Relaxed surfaces of Ti2Rh6B (Fm-3m)

Miller indices refer to the conventional cell with roughly a = 7.8 Å. A slab's termination, or an adsorbate's site, needn't be the most stable one. Unless it was free, the lattice is the bulk crystal's, which may come from another functional.

A (111) slab (2 B, 12 Rh and 4 Ti atoms), relaxed in r2SCAN:
18
Lattice="5.5405 0 0 -2.7703 4.7982 0 0 0 21.5596" pbc="T T F"
Rh 2.77 0.09 7.405
Rh 1.463 2.354 7.405
Rh 4.077 2.354 7.405
Ti 0 0 7.564
B 0 3.199 8.479
Ti 2.77 1.599 9.504
Rh 0 1.55 9.701
Rh -1.428 4.023 9.701
Rh 1.428 4.023 9.701
Rh 1.343 0.775 11.859
Rh 4.198 0.775 11.859
Rh 2.77 3.248 11.859
Ti 0 3.199 12.055
B 2.77 1.599 13.081
Ti 0 0 13.995
Rh -1.307 2.444 14.154
Rh 1.307 2.444 14.154
Rh 0 4.708 14.154

A (111) slab with CO added as an adsorbate (2 B, 1 C, 1 O, 12 Rh and 4 Ti atoms), relaxed in r2SCAN with the first 9 atoms held:
20
Lattice="5.5405 0 0 -2.7703 4.7982 0 0 0 21.5596" pbc="T T F"
Rh 2.77 0.09 6.155
Rh 1.463 2.354 6.155
Rh 4.077 2.354 6.155
Ti 0 0 6.314
B 0 3.199 7.229
Ti 2.77 1.599 8.254
Rh 0 1.55 8.451
Rh -1.428 4.023 8.451
Rh 1.428 4.023 8.451
Rh 1.345 0.775 10.638
Rh 4.195 0.775 10.638
Rh 2.771 3.242 10.636
Ti 0 3.198 10.805
B 2.77 1.598 11.847
Ti 2.77 4.797 12.669
Rh -1.288 2.453 12.931
Rh 1.29 2.455 12.931
Rh -0.001 4.686 12.93
C 0 3.197 14.472
O -0.001 3.203 15.64
